Relaxed structures: I41/amd Mo2N(001) on P63mc InN(11-20)

2 cells of Mo2N(001) on 1 of InN(11-20), with [1-10] along [0001]; the film is strained by +1.9% and −4.9% in the plane and +3.5% along its normal. The learned potential PET-MAD placed the film on the substrate, for up to three pairs of terminations. DFT then relaxed up to 6 Å on each side of the interface, with the rest of the substrate held and the rest of the film rigid, and the same atoms of each slab alone.

The interface (26 In, 24 Mo and 38 N atoms), relaxed in r2SCAN+rVV10:
88
Lattice="5.723 0 0 0 6.1322 0 0 0 48" pbc="T T F"
N 0.712 1.997 6.983
N 3.573 4.13 6.986
In 2.737 2.245 7.233
In 5.599 3.882 7.236
In 0.01 0.993 8.736
In 2.872 5.137 8.738
N 3.57 1.031 8.781
N 0.709 5.1 8.781
N 0.695 2.032 10.537
N 3.556 4.099 10.538
In 2.865 2.053 10.575
In 0.003 4.077 10.576
In 0.011 1.022 12.317
N 3.566 1.022 12.317
N 0.705 5.11 12.317
In 2.872 5.11 12.317
N 0.705 2.044 14.087
In 2.872 2.044 14.087
In 0.011 4.088 14.087
N 3.566 4.088 14.087
In 0.011 1.022 15.857
N 3.566 1.022 15.857
N 0.705 5.11 15.857
In 2.872 5.11 15.857
N 0.705 2.044 17.627
In 2.872 2.044 17.627
In 0.011 4.088 17.627
N 3.566 4.088 17.627
In 0.011 1.022 19.397
N 3.566 1.022 19.397
N 0.705 5.11 19.397
In 2.872 5.11 19.397
N 0.705 2.044 21.168
In 2.872 2.044 21.168
In 0.011 4.088 21.168
N 3.566 4.088 21.168
In 0.011 1.022 22.938
N 3.566 1.022 22.938
N 0.705 5.11 22.938
In 2.872 5.11 22.938
N 0.701 2.043 24.742
In 2.861 2.06 24.669
In 0.009 4.083 24.686
N 3.57 4.088 24.734
N 3.58 1.028 26.409
In 0.024 1.034 26.499
N 0.705 5.108 26.458
In 2.868 5.119 26.451
In 3.033 1.667 28.33
N 0.654 1.963 28.422
In 0.183 4.3 28.358
N 3.566 4.708 28.487
Mo 0.693 1.95 30.3
Mo 3.584 4.97 30.278
N 5.032 0.356 30.722
N 2.162 3.418 30.771
Mo 3.528 1.813 30.912
Mo 0.683 4.893 30.913
Mo 5.025 3.458 32.437
Mo 2.153 0.389 32.452
N 0.676 1.876 32.653
N 3.54 4.938 32.66
Mo 4.985 0.322 32.838
Mo 2.126 3.392 32.86
N 2.12 0.326 34.571
N 4.982 3.389 34.57
Mo 3.546 1.866 34.738
Mo 0.678 4.933 34.732
Mo 0.667 1.837 34.788
Mo 3.531 4.907 34.791
Mo 4.973 0.322 36.599
Mo 2.112 3.388 36.599
Mo 2.117 0.307 36.681
Mo 4.979 3.373 36.681
N 3.536 1.847 36.851
N 0.674 4.913 36.851
N 4.962 0.315 38.701
N 2.1 3.381 38.701
Mo 0.656 1.867 38.844
Mo 3.517 4.933 38.844
Mo 3.542 1.844 38.971
Mo 0.68 4.91 38.971
Mo 2.109 0.346 40.702
Mo 5.032 0.27 40.721
Mo 2.171 3.336 40.721
Mo 4.97 3.413 40.702
N 0.655 1.879 41.043
N 3.517 4.946 41.043

The strained slab of I41/amd Mo2N(001) alone (24 Mo and 12 N atoms), relaxed in r2SCAN+rVV10:
36
Lattice="5.723 0 0 0 6.1322 0 0 0 24" pbc="T T F"
N 4.995 0.341 6.661
N 2.133 3.407 6.661
Mo 0.7 1.877 6.98
Mo 3.563 1.873 7.037
Mo 0.702 4.939 7.037
Mo 3.562 4.943 6.98
Mo 2.135 0.343 8.702
Mo 4.997 3.409 8.702
Mo 4.994 0.336 8.86
Mo 2.132 3.402 8.86
N 0.699 1.87 9.014
N 3.56 4.936 9.014
N 2.133 0.336 10.847
N 4.995 3.402 10.847
Mo 3.559 1.874 11
Mo 0.697 4.941 11
Mo 0.699 1.865 11.152
Mo 3.56 4.931 11.152
Mo 4.995 0.339 12.875
Mo 2.134 3.405 12.875
Mo 2.139 0.325 12.958
Mo 5 3.391 12.958
N 3.558 1.865 13.127
N 0.696 4.931 13.127
N 4.984 0.332 14.978
N 2.122 3.398 14.978
Mo 0.677 1.885 15.12
Mo 3.539 4.951 15.12
Mo 3.564 1.861 15.247
Mo 0.702 4.928 15.247
Mo 5.054 0.288 16.997
Mo 2.131 0.364 16.978
Mo 2.192 3.354 16.997
Mo 4.992 3.43 16.978
N 0.677 1.897 17.319
N 3.539 4.963 17.319
